Relaxed structures from a DFT study of one CO molecule in organosilicate glass (SiCOH) with CH2 as a quarter of its bridges (modelled as Si32C16O48H32)

They can include metastable forms, forms that only their symmetry keeps from distorting, and reference structures, such as a clean host or a free molecule. Many lattices were held, and may come from another functional. Learned potentials proposed many of the starting structures, and made any amorphous part.

A cell of the film with one added CO (17 C, 32 H, 49 O and 32 Si atoms), relaxed in r2SCAN+rVV10:
130
Lattice="12.08 0.0068 0.0927 0.0092 11.5785 -0.2185 0.0942 -0.2168 11.8765" pbc="T T T"
O 8.776 7.133 0.04
O 8.531 0.622 0.197
H 10.315 3.973 0.349
O 5.657 9.158 0.344
O 2.388 2.041 0.383
H 1.247 9.547 0.386
C 6.642 5.36 0.468
Si 8.492 5.621 0.661
H 3.859 6.648 0.739
O 11.18 7.983 0.728
Si 3.256 0.823 1.018
Si 1.516 3.273 0.986
O 4.725 1.34 1.399
C 1.441 9.313 1.431
H 2.473 8.949 1.503
Si 11.399 1.455 1.675
O 7.142 2.214 1.736
Si 8.268 1.023 1.76
C 4.012 6.444 1.811
O 1.079 6.53 1.826
Si 0.254 7.953 1.807
O 0.32 2.694 1.908
O 2.42 4.21 1.901
H 6.884 10.653 1.916
Si 5.545 5.372 1.985
O 11.979 0.056 2.259
O 5.168 3.817 2.34
H 4.242 7.41 2.279
O 2.539 0.269 2.364
Si 5.649 2.272 2.388
Si 2.406 5.745 2.396
C 9.107 5.78 2.43
H 9.668 6.723 2.422
Si 1.269 10.865 2.391
C 9.793 1.785 2.473
H 9.621 2.867 2.476
C 7.621 11.177 2.542
H 9.846 5.007 2.679
H 8.426 10.455 2.738
O 6.369 6.002 3.26
H 9.894 1.488 3.526
H 10.681 8.893 3.475
C 11.575 8.26 3.578
Si 7.892 5.851 3.827
O 2.269 5.614 4.013
H 11.258 7.317 4.042
O 1.159 10.55 3.984
C 5.668 1.573 4.098
H 4.823 10.178 4.143
Si 6.756 0.061 4.359
H 4.645 1.347 4.427
O 8.041 4.408 4.614
O 2.102 8.174 4.575
Si 0.731 9.099 4.603
H 6.241 9.26 4.598
H 7.938 8.182 4.677
H 6.029 2.371 4.761
C 5.726 10.212 4.777
C 8.181 7.197 5.09
Si 2.207 6.674 5.207
H 9.269 7.221 5.28
O 7.966 0.362 5.461
O 0.884 6.468 6.132
O 3.516 6.5 6.117
H 0.552 1.847 6.241
Si 8.342 4.127 6.178
H 0.806 3.584 6.45
O 9.953 4.013 6.426
C 0.161 9.237 6.353
H 11.227 9.661 6.485
Si 5.081 10.222 6.501
O 7.671 2.715 6.609
Si 8.352 1.246 6.753
Si 7.471 6.899 6.795
O 4.061 8.982 6.777
O 9.959 1.456 6.925
C 0.422 2.681 6.944
O 5.878 7.124 6.94
H 0.829 9.93 6.884
O 4.259 0.034 6.973
O 7.696 5.301 7.06
Si 4.331 7.429 7.153
Si 0.252 7.572 7.166
Si 10.695 2.872 7.342
O 10.881 6.999 7.637
H 8.545 8.902 7.684
O 6.221 10.137 7.686
O 7.853 0.572 8.116
C 8.289 7.921 8.102
O 2.888 1.816 8.255
Si 3.855 0.548 8.47
Si 1.4 2.416 8.487
O 1.223 7.691 8.455
O 3.804 7.124 8.662
Si 6.79 11.264 8.728
Si 9.753 7.102 8.801
O 10.357 3.216 8.916
H 7.547 8.095 8.891
H 10.597 10.371 9.028
O 3.02 10.917 8.952
O 1.67 3.882 9.134
H 9.95 0.426 9.204
H 5.772 1.848 9.312
O 9.288 5.619 9.269
C 5.4 0.826 9.464
O 0.58 1.427 9.487
Si 2.434 7.421 9.482
C 10.376 11.243 9.657
O 7.623 10.541 9.931
Si 10.21 4.477 9.954
O 11.66 5.224 10.096
O 10.456 7.884 10.053
Si 1.109 4.823 10.313
O 2.043 6.153 10.425
O 2.653 8.747 10.395
Si 2.502 10.363 10.37
H 5.178 0.725 10.532
Si 11.921 0.373 10.565
O 0.945 10.768 10.584
Si 8.994 10.796 10.815
C 5.871 8.467 11.194
H 8.896 3.164 11.556
C 9.543 4.05 11.617
H 6.407 5.917 11.638
Si 10.017 8.01 11.611
O 3.415 11.003 11.56
O 1.06 3.961 11.663
O 9.368 9.497 11.745
H 6.567 4.184 11.836
O 11.502 1.144 11.929

A cell of the film with one added CO (17 C, 32 H, 49 O and 32 Si atoms), relaxed in r2SCAN+rVV10:
130
Lattice="12.08 0.0068 0.0927 0.0092 11.5785 -0.2185 0.0942 -0.2168 11.8765" pbc="T T T"
O 8.81 7.131 0.038
O 8.526 0.614 0.183
O 2.385 2.033 0.386
H 10.292 3.948 0.35
H 1.277 9.539 0.399
C 6.641 5.422 0.462
Si 8.496 5.627 0.658
H 3.866 6.674 0.749
O 11.208 7.989 0.719
Si 3.259 0.82 1.021
Si 1.518 3.27 0.985
O 4.728 1.34 1.392
C 1.459 9.312 1.447
H 2.489 8.947 1.532
Si 8.266 1.019 1.744
Si 11.401 1.451 1.676
O 7.147 2.217 1.719
O 1.083 6.527 1.831
C 4.013 6.452 1.817
Si 0.266 7.954 1.811
O 0.316 2.697 1.902
O 2.422 4.207 1.9
H 6.859 10.661 1.903
Si 5.549 5.385 1.978
O 11.991 0.057 2.262
O 5.176 3.825 2.31
H 4.239 7.41 2.305
O 2.55 0.271 2.374
Si 5.655 2.282 2.371
Si 2.411 5.742 2.396
C 9.11 5.774 2.43
H 9.679 6.711 2.427
Si 1.279 10.867 2.4
C 9.79 1.769 2.471
H 9.618 2.851 2.488
C 7.605 11.178 2.528
H 9.841 4.993 2.675
H 8.403 10.447 2.721
O 6.37 5.998 3.265
H 9.886 1.46 3.522
H 10.685 8.899 3.469
C 11.577 8.264 3.576
Si 7.894 5.847 3.827
O 2.279 5.607 4.014
H 11.256 7.322 4.041
O 1.164 10.552 3.993
C 5.673 1.593 4.086
H 4.812 10.199 4.14
Si 6.751 0.075 4.35
H 4.649 1.376 4.418
O 8.043 4.406 4.618
O 2.101 8.17 4.573
Si 0.733 9.098 4.605
H 6.232 9.275 4.58
H 6.04 2.392 4.745
H 7.933 8.182 4.67
C 5.719 10.227 4.767
C 8.183 7.199 5.086
Si 2.208 6.67 5.205
H 9.27 7.228 5.274
O 7.962 0.372 5.453
O 0.884 6.461 6.125
O 3.513 6.502 6.122
H 0.547 1.821 6.246
Si 8.346 4.125 6.181
H 0.81 3.558 6.443
O 9.958 4.004 6.426
C 0.163 9.231 6.355
H 11.229 9.655 6.487
Si 5.084 10.226 6.493
O 7.67 2.718 6.62
Si 8.345 1.245 6.754
Si 7.476 6.903 6.791
O 4.061 8.986 6.757
O 9.952 1.449 6.93
C 0.423 2.66 6.944
O 5.882 7.128 6.941
H 0.831 9.923 6.888
O 4.266 0.036 6.982
O 7.709 5.307 7.061
Si 4.334 7.437 7.145
Si 0.255 7.564 7.161
Si 10.695 2.862 7.343
O 10.885 6.989 7.632
H 8.556 8.903 7.686
O 6.225 10.121 7.675
O 4.89 4.195 7.864
O 7.84 0.563 8.112
C 8.297 7.921 8.1
O 2.891 1.802 8.276
O 1.231 7.682 8.446
Si 3.86 0.533 8.483
Si 1.4 2.403 8.489
O 3.817 7.148 8.663
Si 6.794 11.239 8.729
Si 9.762 7.099 8.8
O 10.358 3.212 8.917
H 7.56 8.099 8.892
C 4.921 4.271 8.997
H 10.605 10.365 9.023
O 3.021 10.9 8.957
O 1.669 3.876 9.123
H 9.956 0.42 9.197
O 9.293 5.619 9.271
H 5.787 1.807 9.378
C 5.403 0.786 9.488
O 0.578 1.424 9.494
Si 2.437 7.421 9.48
C 10.38 11.237 9.651
O 7.634 10.509 9.921
Si 10.21 4.472 9.956
O 10.472 7.886 10.045
O 11.662 5.217 10.1
Si 1.114 4.817 10.306
O 2.053 6.142 10.411
O 2.64 8.738 10.404
Si 2.502 10.354 10.379
Si 11.92 0.367 10.568
H 5.175 0.651 10.551
O 0.946 10.766 10.591
Si 8.999 10.784 10.808
H 8.869 3.169 11.541
C 9.53 4.044 11.614
Si 10.042 8.011 11.607
O 3.416 10.994 11.569
O 1.071 3.955 11.656
H 6.426 6.045 11.7
O 9.395 9.499 11.745
H 6.522 4.298 11.757
O 11.496 1.136 11.931

A cell of the film with one added CO (17 C, 32 H, 49 O and 32 Si atoms), relaxed in r2SCAN+rVV10:
130
Lattice="12.08 0.0068 0.0927 0.0092 11.5785 -0.2185 0.0942 -0.2168 11.8765" pbc="T T T"
O 8.799 7.129 0.023
O 8.52 0.615 0.175
H 10.281 3.942 0.338
O 2.375 2.032 0.384
H 1.255 9.548 0.398
C 6.631 5.417 0.45
Si 8.487 5.625 0.644
H 3.857 6.673 0.74
O 11.195 7.986 0.715
Si 3.247 0.817 1.019
Si 1.506 3.268 0.982
O 4.718 1.335 1.389
C 1.444 9.315 1.443
H 2.475 8.951 1.52
Si 8.257 1.019 1.736
Si 11.39 1.45 1.676
O 7.136 2.215 1.707
O 1.075 6.529 1.83
C 4.006 6.45 1.808
Si 0.255 7.954 1.807
O 0.305 2.696 1.9
O 2.41 4.209 1.895
H 6.852 10.66 1.895
Si 5.54 5.38 1.968
O 11.977 0.058 2.268
O 5.165 3.82 2.299
H 4.234 7.408 2.296
O 2.537 0.271 2.373
Si 5.646 2.278 2.364
Si 2.404 5.743 2.392
C 9.103 5.779 2.415
H 9.668 6.719 2.409
Si 1.267 10.867 2.4
C 9.778 1.772 2.466
H 9.606 2.855 2.478
C 7.599 11.176 2.519
H 9.838 5.002 2.661
H 8.398 10.445 2.709
O 6.364 5.992 3.254
H 9.871 1.467 3.517
H 10.678 8.899 3.47
C 11.569 8.262 3.575
Si 7.889 5.847 3.814
O 2.28 5.61 4.01
H 11.248 7.32 4.038
O 1.155 10.55 3.994
C 5.672 1.591 4.079
H 4.804 10.203 4.133
Si 6.747 0.073 4.342
H 4.649 1.38 4.418
O 8.05 4.405 4.599
O 2.096 8.17 4.574
Si 0.726 9.096 4.604
H 6.222 9.274 4.571
H 6.039 2.394 4.734
H 7.917 8.181 4.659
C 5.713 10.228 4.759
C 8.172 7.199 5.074
Si 2.201 6.669 5.203
H 9.259 7.234 5.262
O 7.961 0.364 5.444
O 0.872 6.457 6.116
O 3.499 6.499 6.133
H 0.548 1.81 6.243
Si 8.356 4.122 6.161
H 0.814 3.547 6.434
O 9.966 3.999 6.406
C 0.157 9.228 6.355
H 11.224 9.652 6.489
Si 5.081 10.225 6.487
O 7.679 2.715 6.601
Si 8.348 1.24 6.742
Si 7.471 6.896 6.781
O 4.066 8.98 6.753
O 9.955 1.443 6.919
C 0.423 2.652 6.936
O 5.873 7.105 6.935
H 0.826 9.918 6.887
O 4.255 0.031 6.978
C 4.804 3.841 7.015
O 7.715 5.3 7.043
Si 4.331 7.434 7.151
Si 0.248 7.559 7.158
Si 10.696 2.858 7.331
O 10.877 6.986 7.626
H 8.548 8.898 7.673
O 6.224 10.127 7.667
O 7.838 0.569 8.104
O 4.884 4.181 8.097
C 8.289 7.918 8.089
O 2.876 1.788 8.274
O 1.228 7.669 8.441
Si 3.85 0.524 8.481
Si 1.39 2.397 8.487
O 3.816 7.151 8.669
Si 6.788 11.248 8.72
Si 9.753 7.097 8.792
O 10.353 3.213 8.901
H 7.55 8.098 8.879
H 10.596 10.366 9.014
O 3.018 10.888 8.957
O 1.659 3.87 9.118
H 9.948 0.423 9.194
H 5.764 1.823 9.345
O 9.284 5.617 9.263
C 5.395 0.796 9.475
O 0.565 1.422 9.493
Si 2.431 7.414 9.48
C 10.371 11.236 9.645
Si 10.203 4.47 9.944
O 7.624 10.514 9.914
O 10.464 7.885 10.036
O 11.655 5.215 10.092
Si 1.105 4.811 10.301
O 2.047 6.135 10.41
O 2.625 8.731 10.407
Si 2.493 10.347 10.378
H 5.176 0.673 10.542
Si 11.91 0.363 10.566
O 0.936 10.762 10.585
Si 8.989 10.783 10.801
H 8.857 3.167 11.527
C 9.52 4.04 11.601
Si 10.032 8.01 11.598
O 3.403 10.99 11.568
O 1.057 3.951 11.651
H 6.518 4.29 11.748
H 6.416 6.04 11.688
O 9.385 9.497 11.737
O 11.488 1.129 11.931

A cell of the film with one added CO (17 C, 32 H, 49 O and 32 Si atoms), relaxed in r2SCAN+rVV10:
130
Lattice="12.08 0.0068 0.0927 0.0092 11.5785 -0.2185 0.0942 -0.2168 11.8765" pbc="T T T"
O 9.295 9.718 -0.11
O 11.395 1.36 0.07
O 8.798 7.133 0.056
O 8.517 0.616 0.202
O 2.379 2.036 0.398
H 10.281 3.949 0.368
H 1.27 9.539 0.415
C 6.631 5.418 0.482
Si 8.486 5.629 0.677
O 11.2 7.986 0.731
H 3.862 6.689 0.775
Si 3.248 0.821 1.037
Si 1.51 3.271 0.999
O 4.718 1.339 1.412
C 1.448 9.314 1.464
H 2.478 8.95 1.553
Si 11.392 1.455 1.692
O 7.136 2.218 1.738
Si 8.258 1.022 1.764
O 1.074 6.529 1.843
C 4.006 6.456 1.841
Si 0.256 7.954 1.825
O 0.312 2.697 1.921
O 2.416 4.212 1.909
H 6.859 10.659 1.927
Si 5.54 5.385 1.999
O 11.976 0.058 2.276
O 5.165 3.824 2.33
H 4.232 7.409 2.339
O 2.534 0.275 2.389
Si 5.644 2.281 2.39
Si 2.401 5.745 2.411
C 9.101 5.777 2.449
H 9.665 6.718 2.446
Si 1.265 10.869 2.414
C 9.782 1.777 2.486
H 9.609 2.86 2.498
C 7.602 11.181 2.551
H 9.837 5 2.692
H 8.403 10.454 2.746
O 6.362 5.995 3.286
H 9.878 1.473 3.538
H 10.669 8.899 3.477
C 11.562 8.265 3.588
Si 7.887 5.845 3.847
O 2.262 5.608 4.027
O 1.148 10.555 4.008
C 5.664 1.594 4.106
H 11.242 7.324 4.053
H 4.807 10.199 4.161
Si 6.744 0.077 4.372
H 4.641 1.376 4.44
O 8.039 4.404 4.637
O 2.083 8.172 4.581
Si 0.716 9.101 4.618
H 6.228 9.278 4.605
H 7.927 8.18 4.689
H 6.03 2.395 4.763
C 5.714 10.23 4.789
C 8.174 7.197 5.106
Si 2.192 6.673 5.217
H 9.261 7.226 5.296
O 7.953 0.375 5.476
O 0.868 6.463 6.138
O 3.499 6.512 6.13
Si 8.337 4.125 6.202
H 0.536 1.816 6.269
O 9.949 4.005 6.45
C 0.147 9.233 6.368
H 0.803 3.552 6.456
H 11.211 9.653 6.5
Si 5.078 10.23 6.515
O 7.66 2.72 6.645
Si 8.335 1.246 6.779
Si 7.463 6.903 6.809
O 4.052 8.992 6.777
H 0.811 9.927 6.902
O 4.265 0.044 7.007
O 9.943 1.451 6.955
C 0.416 2.658 6.963
O 5.868 7.127 6.955
O 7.692 5.306 7.08
Si 4.32 7.44 7.158
Si 0.241 7.566 7.176
Si 10.688 2.863 7.366
O 10.871 6.992 7.648
H 8.539 8.902 7.706
O 6.219 10.119 7.695
O 7.828 0.565 8.136
C 4.927 4.244 8.141
C 8.282 7.919 8.119
O 2.891 1.811 8.302
Si 3.854 0.536 8.509
Si 1.396 2.406 8.508
O 1.218 7.683 8.461
O 3.804 7.145 8.674
Si 9.748 7.099 8.816
Si 6.785 11.235 8.752
O 10.353 3.214 8.939
H 7.545 8.095 8.911
H 10.594 10.372 9.038
O 3.006 10.905 8.973
O 1.658 3.881 9.139
H 9.944 0.427 9.22
O 5.193 4.233 9.246
O 9.281 5.618 9.288
H 5.778 1.796 9.434
C 5.394 0.773 9.522
O 0.574 1.424 9.511
Si 2.425 7.422 9.494
C 10.371 11.242 9.67
O 7.629 10.504 9.942
Si 10.201 4.475 9.975
O 11.652 5.223 10.119
O 10.456 7.889 10.06
Si 1.103 4.82 10.323
O 2.044 6.145 10.428
O 2.631 8.74 10.417
Si 2.491 10.355 10.395
Si 11.912 0.37 10.585
H 5.162 0.617 10.581
O 0.934 10.766 10.61
Si 8.992 10.785 10.828
H 8.857 3.174 11.558
C 9.52 4.047 11.632
Si 10.031 8.012 11.623
O 3.404 10.994 11.586
O 1.058 3.956 11.672
H 6.413 6.034 11.712
H 6.521 4.287 11.787

A cell of the film with one added CO (17 C, 32 H, 49 O and 32 Si atoms), relaxed in r2SCAN+rVV10:
130
Lattice="12.08 0.0068 0.0927 0.0092 11.5785 -0.2185 0.0942 -0.2168 11.8765" pbc="T T T"
O 8.808 7.08 0.05
O 8.547 0.574 0.171
O 2.388 1.993 0.374
H 10.332 3.93 0.359
H 1.295 9.501 0.384
C 6.655 5.338 0.478
Si 8.51 5.573 0.671
H 3.903 6.619 0.748
O 11.207 7.952 0.714
Si 3.274 0.779 0.995
Si 1.524 3.229 0.978
O 4.743 1.312 1.357
C 1.474 9.268 1.431
H 2.501 8.896 1.514
Si 8.289 0.956 1.737
Si 11.418 1.404 1.668
O 7.167 2.153 1.723
C 4.034 6.397 1.818
O 1.094 6.49 1.804
Si 0.275 7.917 1.796
O 0.323 2.657 1.897
O 2.436 4.169 1.884
H 6.904 10.574 1.866
Si 5.565 5.32 1.998
O 12.02 0.016 2.252
O 2.583 0.213 2.348
H 4.266 7.353 2.307
Si 5.675 2.21 2.37
O 5.204 3.76 2.362
Si 2.417 5.706 2.377
C 9.124 5.72 2.442
H 9.69 6.66 2.441
Si 1.306 10.823 2.387
C 9.809 1.709 2.469
H 9.63 2.79 2.494
C 7.646 11.089 2.498
H 9.858 4.941 2.684
H 8.455 10.365 2.671
O 6.386 5.961 3.27
H 9.909 1.392 3.517
H 10.7 8.863 3.454
C 11.591 8.228 3.563
Si 7.907 5.788 3.837
O 2.265 5.577 3.993
H 11.268 7.288 4.03
O 1.189 10.511 3.981
C 5.677 1.446 4.055
H 4.881 10.057 4.12
Si 6.795 -0.038 4.325
H 4.66 1.128 4.309
O 2.524 2.461 4.544
O 8.033 4.339 4.614
O 2.11 8.131 4.569
Si 0.745 9.062 4.595
H 6.298 9.166 4.628
H 8.004 8.113 4.706
H 5.943 2.225 4.783
C 5.772 10.119 4.769
C 8.212 7.117 5.113
C 3.176 3.098 5.223
Si 2.203 6.629 5.195
H 9.297 7.107 5.32
O 8.004 0.29 5.419
O 0.871 6.42 6.106
O 3.502 6.442 6.115
H 0.535 1.868 6.223
Si 8.314 4.051 6.181
C 0.161 9.192 6.342
O 9.923 3.955 6.447
H 0.745 3.599 6.501
H 11.225 9.612 6.465
Si 5.091 10.153 6.481
O 7.654 2.628 6.59
Si 8.357 1.167 6.726
O 4.055 8.925 6.747
Si 7.466 6.823 6.801
O 4.274 -0.028 6.937
O 9.959 1.395 6.918
O 5.874 7.075 6.916
H 0.82 9.885 6.883
C 0.395 2.666 6.962
O 7.657 5.219 7.066
Si 4.328 7.375 7.136
Si 0.249 7.523 7.149
Si 10.669 2.815 7.359
O 10.881 6.95 7.628
H 8.519 8.828 7.694
O 6.207 10.059 7.687
O 7.856 0.473 8.077
C 8.279 7.844 8.113
O 2.873 1.741 8.204
Si 3.86 0.489 8.432
O 1.235 7.634 8.428
Si 1.402 2.364 8.479
O 3.818 7.083 8.654
Si 6.788 11.195 8.713
Si 9.759 7.04 8.799
O 10.318 3.136 8.934
H 7.545 8.011 8.909
O 3.032 10.859 8.926
H 10.617 10.31 9.017
O 1.711 3.816 9.142
H 9.965 0.363 9.179
H 5.786 1.797 9.241
O 9.295 5.558 9.268
C 5.406 0.782 9.423
O 0.584 1.379 9.481
Si 2.438 7.374 9.466
C 10.387 11.185 9.64
O 7.622 10.48 9.92
Si 10.209 4.412 9.957
O 10.469 7.823 10.045
O 11.671 5.144 10.06
Si 1.122 4.766 10.299
Si 2.516 10.315 10.349
O 2.043 6.105 10.406
O 2.651 8.698 10.378
H 5.183 0.713 10.493
Si 11.928 0.32 10.556
O 0.959 10.722 10.569
Si 8.999 10.739 10.793
O 3.432 10.962 11.533
H 8.912 3.112 11.575
C 9.556 4.001 11.629
Si 10.036 7.962 11.604
O 1.064 3.921 11.659
H 6.429 5.944 11.7
O 9.384 9.448 11.728
H 6.559 4.197 11.794
O 11.511 1.088 11.922

A cell of the film with one added CO (17 C, 32 H, 49 O and 32 Si atoms), relaxed in r2SCAN+rVV10:
130
Lattice="12.08 0.0068 0.0927 0.0092 11.5785 -0.2185 0.0942 -0.2168 11.8765" pbc="T T T"
O 9.243 9.742 -0.066
H 6.447 4.417 0.036
O 11.372 1.404 0.118
O 8.737 7.162 0.103
C 5.688 9.098 0.22
O 8.502 0.651 0.269
H 10.285 4.008 0.42
O 2.361 2.064 0.451
C 6.609 5.382 0.536
H 1.21 9.571 0.453
Si 8.457 5.651 0.728
H 3.83 6.677 0.805
O 11.144 8.005 0.793
Si 3.225 0.844 1.09
Si 1.489 3.297 1.052
O 4.693 1.358 1.474
C 1.402 9.34 1.499
H 2.434 8.976 1.574
Si 11.366 1.489 1.741
Si 8.239 1.053 1.831
O 7.108 2.241 1.804
C 3.981 6.472 1.876
O 1.046 6.557 1.893
Si 0.216 7.977 1.874
O 0.295 2.721 1.977
O 2.391 4.24 1.964
H 6.87 10.67 1.99
Si 5.511 5.395 2.052
O 11.941 0.086 2.319
H 4.212 7.436 2.349
O 2.501 0.293 2.433
O 5.132 3.84 2.406
C 9.761 1.823 2.54
Si 5.617 2.297 2.458
H 9.588 2.905 2.535
Si 2.374 5.774 2.461
C 9.071 5.817 2.497
H 9.622 6.766 2.489
Si 1.228 10.893 2.457
C 7.599 11.207 2.616
H 9.818 5.052 2.746
H 8.411 10.494 2.82
O 6.333 6.023 3.33
H 10.642 8.915 3.541
H 9.864 1.535 3.595
C 11.537 8.284 3.644
Si 7.857 5.879 3.895
O 2.241 5.644 4.077
H 11.222 7.34 4.109
O 1.114 10.578 4.05
C 5.641 1.603 4.17
H 4.788 10.215 4.213
Si 6.727 0.089 4.429
H 4.619 1.381 4.505
O 2.064 8.205 4.641
O 8.013 4.436 4.681
H 7.894 8.21 4.745
Si 0.691 9.126 4.669
H 6.202 9.288 4.662
H 6.007 2.402 4.828
C 5.692 10.243 4.845
C 8.141 7.226 5.159
Si 2.171 6.704 5.271
H 9.228 7.254 5.348
O 7.936 0.387 5.535
Si 8.312 4.154 6.246
O 0.845 6.493 6.19
O 3.476 6.532 6.187
H 0.519 1.875 6.306
C 0.122 9.261 6.42
H 0.772 3.612 6.513
O 9.922 4.041 6.496
H 11.188 9.685 6.553
Si 5.05 10.252 6.57
O 7.64 2.743 6.676
Si 8.321 1.274 6.823
O 4.029 9.012 6.846
Si 7.433 6.925 6.863
O 4.228 0.064 7.043
O 9.928 1.484 6.995
C 0.39 2.709 7.008
O 5.84 7.147 7.015
H 0.79 9.953 6.952
O 7.663 5.328 7.127
Si 4.294 7.458 7.223
Si 0.213 7.594 7.228
Si 10.664 2.9 7.411
O 10.843 7.021 7.7
H 8.512 8.927 7.751
O 6.19 10.167 7.756
O 7.821 0.603 8.188
C 8.253 7.947 8.17
O 2.857 1.848 8.323
Si 3.824 0.579 8.54
O 1.185 7.707 8.516
Si 1.369 2.447 8.551
O 3.768 7.157 8.732
Si 6.758 11.295 8.8
Si 9.718 7.126 8.868
O 10.325 3.243 8.986
H 7.514 8.127 8.96
O 2.986 10.951 9.023
H 10.571 10.399 9.102
O 1.637 3.915 9.196
H 9.918 0.452 9.27
O 9.254 5.644 9.338
H 5.741 1.879 9.377
C 5.368 0.858 9.534
Si 2.394 7.45 9.549
O 0.548 1.461 9.552
C 10.346 11.274 9.727
Si 10.176 4.503 10.023
O 7.592 10.572 10.001
O 10.422 7.91 10.118
O 11.626 5.251 10.167
Si 1.077 4.851 10.379
Si 2.466 10.394 10.44
O 2.008 6.182 10.494
O 2.598 8.778 10.458
Si 11.887 0.411 10.634
H 5.147 0.762 10.602
O 0.914 10.811 10.661
Si 8.963 10.826 10.884
O 5.656 8.41 11.071
H 8.866 3.192 11.632
O 3.387 11.021 11.633
O 1.033 3.983 11.726
C 9.511 4.08 11.688
H 6.368 5.931 11.701
Si 9.982 8.036 11.676

A cell of the film (16 C, 32 H, 48 O and 32 Si atoms), relaxed in r2SCAN+rVV10:
128
Lattice="11.8382 0.1619 0.2626 0.1612 11.999 0.07 0.2624 0.0721 12.0268" pbc="T T T"
C 9.449 9.128 0.259
O 8.094 4.064 0.472
H 9.874 10.02 0.741
O 4.813 1.433 0.816
H 1.402 0.942 0.878
O 8.364 6.609 0.938
O 2.401 9.824 0.98
H 7.452 11.531 1.052
H 4.126 3.856 1.385
Si 5.92 9.697 1.549
Si 8.552 8.109 1.565
H 7.299 2.485 1.736
Si 8.069 5.177 1.657
C 6.712 11.343 1.838
O 7.063 8.624 1.968
Si 5.62 0.893 2.14
H 1.111 4.853 2.141
O 6.619 5.123 2.375
C 4.089 4.059 2.462
H 10.319 4.813 2.461
H 2.507 7.358 2.475
O 4.608 9.505 2.48
Si 2.99 9.666 2.477
C 6.701 2.287 2.633
H 3.919 5.145 2.561
H 0.258 3.454 2.813
H 7.301 11.161 2.754
O 2.338 1.696 2.894
H 10.576 8.303 2.933
C 1.041 4.194 3.015
C 9.356 4.959 2.97
H 1.119 8.278 3.039
Si 5.829 3.867 3.131
C 9.533 8.036 3.155
C 2.207 8.168 3.157
Si 2.636 3.275 3.279
O 2.58 11.028 3.257
O 4.611 0.543 3.39
H 7.397 1.988 3.421
H 9.179 4.05 3.561
Si 3.015 0.438 3.704
H 9.156 8.827 3.818
Si 9.648 6.426 4.099
Si 0.63 5.166 4.524
O 11.197 6.32 4.616
O 3.011 3.29 4.876
O 1.914 6.067 4.929
Si 2.477 7.581 4.865
C 6.028 4.108 4.982
H 6.909 0.773 5.103
H 6.996 4.633 5.055
H 5.273 4.836 5.322
O 4.051 7.536 5.274
O 8.684 6.4 5.428
C 2.635 0.586 5.488
H 1.552 0.431 5.594
H 8.253 1.802 5.62
O 0.326 4.136 5.75
H 8.929 10.652 5.846
C 7.292 1.372 5.941
O 1.7 8.545 5.907
Si 3.111 2.238 6.118
O 6.512 7.651 6.146
H 3.281 11.773 6.102
Si 6.126 2.778 6.289
Si 4.976 7.968 6.518
O 4.635 2.218 6.662
Si 7.899 7.023 6.702
O 4.759 9.537 6.838
H 10.01 11.624 6.819
C 9.123 10.971 6.883
Si 0.977 3.981 7.219
O 11.183 9.046 7.239
Si 7.596 0.15 7.302
O 2.104 2.821 7.259
Si 0.928 8.923 7.264
O 8.739 8.196 7.413
O 6.327 11.427 7.639
O 6.727 3.432 7.66
O 1.665 5.376 7.686
O 1.337 10.445 7.667
O 7.576 5.907 7.829
O 4.553 7.161 7.848
Si 9.701 9.448 7.769
Si 5.066 10.551 8.071
O 3.736 11.427 8.337
O 1.319 7.864 8.438
O 11.617 3.805 8.518
Si 6.883 4.683 8.641
O 8.05 0.857 8.707
Si 2.2 11.167 8.849
Si 1.593 6.351 8.985
O 1.462 0.64 9.178
O 5.408 5.098 9.193
Si 4.582 6.48 9.309
H 3.898 2.248 9.415
O 9.83 9.641 9.388
O 5.392 9.759 9.429
O 3.037 6.276 9.752
O 7.784 4.271 9.908
Si 11.656 4.103 10.123
H 11.184 6.469 10.191
H 2.767 9.188 10.19
Si 7.685 0.711 10.271
C 2.131 10.071 10.312
C 12.103 5.894 10.385
O 5.332 7.387 10.421
O 7.618 8.766 10.389
H 1.099 9.712 10.425
O 6.09 0.737 10.497
Si 1.805 1.591 10.496
C 3.587 2.149 10.465
O 0.898 2.941 10.522
Si 6.015 8.84 10.59
O 10.219 3.768 10.745
Si 8.885 9.738 10.714
H 3.645 3.155 10.9
O 8.416 11.293 10.9
Si 8.663 3.536 11.039
O 8.355 1.94 11.086
H 0.538 5.914 11.169
Si 4.72 0.994 11.335
O 4.149 11.556 11.583
Si 2.632 10.988 11.809
H 0.35 0.271 11.964
C 1.423 0.504 11.963
H 10.575 8.57 12.018
O 5.732 9.429 12.052
